Relaxed structures from a DFT study of interstitial C at the coincidence interface of Al3Sc(111) with N-terminated WC-type TaN(0001)

They can include metastable forms and reference structures, such as a clean host or a free molecule. Learned potentials proposed many of the starting structures, and made any amorphous part.

A slab (Al54CN48Sc18Ta36), relaxed in r2SCAN with the first 36 atoms held:
157
Lattice="8.6688 5.0049 0 -8.6688 5.0049 0 0 0 34.59" pbc="T T F"
Ta 0 1.662 13.432
Ta -7.229 4.173 13.432
Ta -4.33 4.173 13.432
Ta -1.45 4.173 13.432
Ta 1.45 4.173 13.432
Ta 4.33 4.173 13.432
Ta 7.229 4.173 13.432
Ta -5.779 6.672 13.426
Ta -2.89 6.667 13.432
Ta 0 6.672 13.426
Ta 2.89 6.667 13.432
Ta 5.779 6.672 13.426
N -5.779 3.336 14.796
N 0 3.336 14.796
N 5.779 3.336 14.796
N -1.489 0.859 14.867
N 1.489 0.859 14.867
N -2.89 3.285 14.867
N 2.89 3.285 14.867
N -4.378 5.864 14.867
N -1.401 5.864 14.867
N 1.401 5.864 14.867
N 4.379 5.864 14.867
N 0 8.29 14.867
Al -4.363 2.518 16.003
Al -1.417 2.518 16.003
Al 1.417 2.518 16.003
Al 4.362 2.518 16.003
Al -5.779 4.972 16.003
Al 0 4.972 16.003
Al 5.779 4.972 16.003
Al -1.473 7.523 16.003
Al 1.473 7.523 16.003
Sc 0 -0.001 16.244
Sc -2.89 5.004 16.244
Sc 2.89 5.004 16.244
N -1.449 0.842 6.5
N 1.442 0.842 6.5
N -5.783 3.344 6.499
N -2.893 3.344 6.5
N -0.004 3.344 6.499
N 2.886 3.344 6.5
N 5.776 3.344 6.499
N -4.338 5.847 6.5
N -1.448 5.847 6.5
N 1.441 5.847 6.5
N 4.331 5.847 6.5
N -0.004 8.349 6.5
Ta -2.889 1.667 7.559
Ta 0.001 1.667 7.558
Ta -4.333 4.169 7.557
Ta -1.444 4.169 7.557
Ta 1.446 4.169 7.557
Ta 4.335 4.169 7.557
Ta -5.778 6.672 7.559
Ta -2.889 6.672 7.557
Ta 0.001 6.672 7.559
Ta 2.891 6.672 7.558
Ta -1.444 9.174 7.557
Ta 1.446 9.174 7.557
N -2.889 3.334 9.135
N 0.001 3.334 9.134
N 2.891 3.334 9.135
N -7.223 5.837 9.135
N -4.333 5.837 9.135
N -1.444 5.837 9.135
N 1.446 5.837 9.135
N 4.335 5.837 9.135
N 7.225 5.837 9.135
N -2.888 8.339 9.134
N 0.001 8.339 9.135
N 2.891 8.339 9.134
Ta -2.89 1.667 10.535
Ta 0 1.668 10.534
Ta 2.89 1.667 10.535
Ta -7.224 4.17 10.534
Ta -4.334 4.17 10.534
Ta -1.445 4.17 10.534
Ta 1.445 4.17 10.534
Ta 4.335 4.17 10.534
Ta 7.224 4.17 10.534
Ta -2.889 6.673 10.534
Ta 0 6.672 10.535
Ta 2.89 6.673 10.534
N -1.442 0.832 11.995
N -5.779 3.336 11.99
N -2.889 3.338 11.995
N 0 3.336 11.991
N 2.89 3.338 11.995
N 5.779 3.336 11.99
N -7.226 5.837 11.995
N -4.332 5.837 11.995
N -1.447 5.837 11.995
N 1.448 5.837 11.995
N 4.332 5.837 11.995
N 0 8.343 11.996
Sc -5.778 3.337 18.412
Sc 0 3.336 18.424
Sc 5.779 3.336 18.411
Al -1.47 0.851 18.528
Al 1.47 0.852 18.526
Al -2.889 3.305 18.525
Al 2.888 3.306 18.526
Al -4.357 5.854 18.53
Al -1.418 5.855 18.526
Al 1.419 5.855 18.528
Al 4.357 5.855 18.528
Al -0.001 8.311 18.526
Sc -2.891 1.672 20.866
Al -0.001 1.682 20.872
Sc 2.888 1.671 20.867
Al -7.221 4.172 20.857
Al -4.34 4.17 20.857
Al -1.436 4.166 20.87
Al 1.432 4.165 20.871
Al 4.336 4.169 20.856
Al 7.218 4.173 20.857
Al -2.889 6.68 20.857
Sc -0.001 6.674 20.867
Al 2.888 6.681 20.858
Al -4.339 2.508 23.225
Al -1.432 2.518 23.248
Al 1.427 2.515 23.248
Al 4.335 2.507 23.227
Al -5.781 5.006 23.227
Sc -2.896 5.012 23.234
Al -0.002 4.992 23.249
Sc 2.89 5.012 23.234
Al 5.776 5.007 23.229
Sc 8.666 5.005 23.236
Al -1.448 7.512 23.227
Al 1.444 7.513 23.225
Sc -5.782 3.345 25.548
Sc 5.775 3.343 25.55
Al -2.91 3.359 25.62
Al 2.904 3.359 25.619
Al -7.232 5.825 25.616
Al -4.308 5.827 25.642
Al 4.3 5.826 25.645
Al 7.225 5.824 25.618
Al -1.471 5.854 25.624
Al 1.462 5.856 25.621
Al -0.003 8.391 25.649
Sc -0.002 3.341 25.734
Sc -2.875 1.688 27.926
Sc 2.866 1.69 27.924
Sc -0.006 6.661 27.931
Al -0.004 1.388 27.996
Al -1.691 4.317 28.005
Al 1.688 4.323 28.003
Al -4.375 4.194 28.112
Al 4.369 4.196 28.108
Al -2.927 6.707 28.116
Al 2.92 6.71 28.116
Al -1.455 9.137 28.12
Al 1.446 9.141 28.113
C 0.001 3.341 28.19

A slab (Al54CN48Sc18Ta36), relaxed in r2SCAN with the first 36 atoms held:
157
Lattice="8.6688 5.0049 0 -8.6688 5.0049 0 0 0 34.59" pbc="T T F"
Ta 0 1.662 13.432
Ta -7.229 4.173 13.432
Ta -4.33 4.173 13.432
Ta -1.45 4.173 13.432
Ta 1.45 4.173 13.432
Ta 4.33 4.173 13.432
Ta 7.229 4.173 13.432
Ta -5.779 6.672 13.426
Ta -2.89 6.667 13.432
Ta 0 6.672 13.426
Ta 2.89 6.667 13.432
Ta 5.779 6.672 13.426
N -5.779 3.336 14.796
N 0 3.336 14.796
N 5.779 3.336 14.796
N -1.489 0.859 14.867
N 1.489 0.859 14.867
N -2.89 3.285 14.867
N 2.89 3.285 14.867
N -4.378 5.864 14.867
N -1.401 5.864 14.867
N 1.401 5.864 14.867
N 4.379 5.864 14.867
N 0 8.29 14.867
Al -4.363 2.518 16.003
Al -1.417 2.518 16.003
Al 1.417 2.518 16.003
Al 4.362 2.518 16.003
Al -5.779 4.972 16.003
Al 0 4.972 16.003
Al 5.779 4.972 16.003
Al -1.473 7.523 16.003
Al 1.473 7.523 16.003
Sc 0 -0.001 16.244
Sc -2.89 5.004 16.244
Sc 2.89 5.004 16.244
N -1.448 0.842 6.499
N 1.441 0.842 6.499
N -5.783 3.344 6.499
N -2.893 3.344 6.499
N -0.003 3.344 6.499
N 2.886 3.344 6.499
N 5.776 3.344 6.499
N -4.338 5.847 6.499
N -1.448 5.847 6.499
N 1.441 5.847 6.499
N 4.331 5.847 6.499
N -0.003 8.349 6.499
Ta 0.001 1.667 7.557
Ta -4.333 4.169 7.557
Ta -1.444 4.169 7.557
Ta 1.446 4.169 7.557
Ta 4.335 4.169 7.557
Ta -5.778 6.672 7.558
Ta -2.889 6.672 7.557
Ta 0.001 6.672 7.558
Ta 2.891 6.672 7.557
Ta 5.78 6.672 7.558
Ta -1.444 9.174 7.557
Ta 1.446 9.174 7.557
N -2.889 3.334 9.134
N 0.001 3.334 9.134
N 2.891 3.334 9.134
N -7.223 5.837 9.134
N -4.333 5.837 9.134
N -1.444 5.837 9.134
N 1.446 5.837 9.134
N 4.335 5.837 9.134
N 7.225 5.837 9.134
N -2.889 8.339 9.134
N 0.001 8.339 9.134
N 2.891 8.339 9.134
Ta -2.89 1.668 10.534
Ta 0 1.668 10.534
Ta 2.89 1.668 10.534
Ta -7.224 4.17 10.534
Ta -4.335 4.17 10.534
Ta -1.445 4.17 10.534
Ta 1.445 4.17 10.534
Ta 4.335 4.17 10.534
Ta 7.224 4.17 10.534
Ta -2.89 6.673 10.534
Ta 0 6.672 10.534
Ta 2.89 6.673 10.534
N -1.442 0.832 11.995
N -5.779 3.336 11.99
N -2.89 3.338 11.995
N 0 3.336 11.99
N 2.89 3.338 11.995
N -7.226 5.837 11.995
N -4.332 5.837 11.995
N -1.447 5.837 11.995
N 1.448 5.837 11.995
N 4.332 5.837 11.995
N -2.889 8.341 11.99
N 0 8.343 11.995
Sc -0.002 3.337 18.411
Sc 5.775 3.335 18.417
Sc 2.888 8.341 18.422
Al 1.468 0.849 18.524
Al -2.893 3.303 18.522
Al 2.886 3.305 18.522
Al -4.364 5.857 18.523
Al -1.421 5.857 18.53
Al 1.419 5.856 18.531
Al 4.351 5.854 18.532
Al 7.192 5.854 18.522
Al -0.003 8.307 18.525
Al -0.005 1.676 20.841
Al 1.445 4.181 20.846
Al 7.215 4.167 20.849
Al -7.214 4.164 20.863
Al -4.339 4.163 20.861
Al -1.439 4.17 20.852
Al 4.334 4.169 20.865
Sc -5.779 6.671 20.864
Al -2.887 6.687 20.867
Sc 0.003 6.679 20.877
Al 2.885 6.69 20.886
Sc 5.771 6.675 20.867
Al -1.456 2.502 23.216
Al 1.424 2.536 23.173
Al -5.768 4.968 23.23
Sc -2.872 4.999 23.224
Al 0.001 5.011 23.234
Sc 2.879 5.002 23.247
Al 5.765 4.979 23.218
Sc 8.648 5.002 23.198
Al -4.326 7.498 23.24
Al -1.441 7.507 23.241
Al 1.442 7.524 23.311
Al 4.312 7.515 23.267
Al 1.493 0.936 25.401
Sc -0.016 3.33 25.548
Al 7.185 5.853 25.509
Al 2.899 3.333 25.648
Al -4.226 5.828 25.583
Al -1.44 5.809 25.645
Al 4.304 5.795 25.631
Sc -2.843 8.339 25.587
Al -2.891 3.351 25.668
Al 1.465 5.829 25.666
Sc -5.804 3.4 25.754
Al 0.045 8.564 25.935
C -7.28 4.799 27.011
Al 0.028 1.231 27.822
Sc -5.806 6.362 27.828
Sc 5.82 6.505 27.906
Al -2.868 6.51 28.046
Sc 0.022 6.478 28.02
Al 1.443 3.902 28.109
Al 4.303 4.016 28.077
Al -1.458 4.069 28.055
Al 2.919 6.382 28.085
Al -4.158 4.052 28.316
Al -1.503 8.954 28.283
Al 1.689 8.762 28.675

A slab (Al54CN48Sc18Ta36), relaxed in r2SCAN with the first 36 atoms held:
157
Lattice="8.6688 5.0049 0 -8.6688 5.0049 0 0 0 34.59" pbc="T T F"
Ta 0 1.662 13.432
Ta -7.229 4.173 13.432
Ta -4.33 4.173 13.432
Ta -1.45 4.173 13.432
Ta 1.45 4.173 13.432
Ta 4.33 4.173 13.432
Ta 7.229 4.173 13.432
Ta -5.779 6.672 13.426
Ta -2.89 6.667 13.432
Ta 0 6.672 13.426
Ta 2.89 6.667 13.432
Ta 5.779 6.672 13.426
N -5.779 3.336 14.796
N 0 3.336 14.796
N 5.779 3.336 14.796
N -1.489 0.859 14.867
N 1.489 0.859 14.867
N -2.89 3.285 14.867
N 2.89 3.285 14.867
N -4.378 5.864 14.867
N -1.401 5.864 14.867
N 1.401 5.864 14.867
N 4.379 5.864 14.867
N 0 8.29 14.867
Al -4.363 2.518 16.003
Al -1.417 2.518 16.003
Al 1.417 2.518 16.003
Al 4.362 2.518 16.003
Al -5.779 4.972 16.003
Al 0 4.972 16.003
Al 5.779 4.972 16.003
Al -1.473 7.523 16.003
Al 1.473 7.523 16.003
Sc 0 -0.001 16.244
Sc -2.89 5.004 16.244
Sc 2.89 5.004 16.244
C 4.334 2.502 6.042
N 3.151 3.185 6.293
N 5.518 3.185 6.293
N -4.334 6.14 6.293
N 1.45 0.838 6.513
N 0.065 3.306 6.477
N -5.777 3.409 6.478
N -2.893 3.409 6.477
N -1.45 5.842 6.513
N 1.504 5.799 6.478
N 4.334 5.832 6.514
N 7.162 5.801 6.477
N -0.066 8.31 6.478
Ta -0.039 1.641 7.534
Ta -2.893 1.715 7.537
Ta -1.403 4.148 7.533
Ta 0.039 6.648 7.535
Ta 2.892 6.719 7.536
Ta 1.403 9.153 7.534
Ta 1.486 4.146 7.568
Ta 7.183 4.148 7.568
Ta -4.334 4.214 7.569
Ta 4.334 4.268 7.654
Ta -5.864 6.623 7.654
Ta -2.805 6.624 7.654
N -5.771 3.335 9.124
N -2.896 3.335 9.124
N 0.004 3.341 9.122
N 2.889 3.336 9.119
N -7.237 5.83 9.147
N -4.333 5.835 9.118
N -1.431 5.83 9.147
N 1.442 5.831 9.123
N 7.229 5.831 9.123
N 4.335 5.853 9.148
N -2.887 8.341 9.119
N -0.003 8.346 9.124
Ta -2.889 1.669 10.532
Ta -0.002 1.668 10.531
Ta 2.889 1.667 10.543
Ta -4.334 4.169 10.529
Ta -1.444 4.168 10.53
Ta 1.444 4.17 10.529
Ta 4.335 4.171 10.543
Ta 7.225 4.17 10.529
Ta -2.888 6.672 10.543
Ta 0.002 6.673 10.531
Ta 2.888 6.675 10.531
Ta 1.444 9.173 10.531
N -5.778 3.336 11.987
N -2.891 3.339 11.992
N 0.001 3.336 11.987
N 2.889 3.338 11.995
N -7.228 5.836 11.994
N -4.332 5.836 11.995
N -1.445 5.836 11.994
N 1.447 5.835 11.992
N 4.332 5.839 11.994
N 7.227 5.836 11.992
N -2.889 8.341 11.99
N -0.001 8.344 11.992
Sc 0 3.335 18.416
Sc -2.889 8.34 18.416
Sc 2.89 8.34 18.416
Al -1.468 0.848 18.531
Al 1.469 0.849 18.529
Al -2.89 3.303 18.525
Al 2.889 3.303 18.525
Al -4.358 5.853 18.531
Al -1.42 5.854 18.529
Al 1.421 5.853 18.531
Al 4.359 5.854 18.529
Al -0.001 8.308 18.525
Sc -2.891 1.669 20.868
Al -0.001 1.678 20.866
Sc 2.888 1.669 20.868
Al -7.22 4.168 20.863
Al -4.342 4.167 20.864
Al -1.441 4.168 20.863
Al 1.437 4.167 20.864
Al 4.338 4.168 20.863
Al 7.216 4.167 20.864
Al -2.89 6.683 20.866
Sc -0.001 6.674 20.868
Al 2.889 6.683 20.866
Sc -0.003 0.004 23.239
Al -4.341 2.507 23.233
Al -1.442 2.508 23.233
Al 1.439 2.507 23.233
Al 4.337 2.508 23.233
Al -5.782 5.004 23.237
Sc -2.893 5.009 23.239
Al -0.003 5.004 23.237
Sc 2.887 5.009 23.239
Al 5.777 5.004 23.237
Al -1.451 7.512 23.233
Al 1.447 7.513 23.233
Al -1.424 0.825 25.641
Al 1.414 0.825 25.641
Sc -5.784 3.342 25.571
Sc -0.005 3.342 25.571
Sc 5.774 3.342 25.571
Al -2.894 3.374 25.636
Al 2.885 3.374 25.636
Al -4.313 5.83 25.641
Al -1.475 5.83 25.64
Al 1.466 5.83 25.641
Al 4.304 5.83 25.641
Al -0.005 8.379 25.636
Sc -2.896 1.68 27.923
Sc 2.884 1.68 27.923
Sc -0.006 6.685 27.923
Al -0.006 1.651 28.09
Al -7.256 4.197 28.084
Al -4.316 4.196 28.091
Al -1.476 4.197 28.084
Al 1.463 4.196 28.091
Al 4.303 4.197 28.084
Al 7.243 4.196 28.091
Al -2.895 6.656 28.089
Al 2.884 6.656 28.089
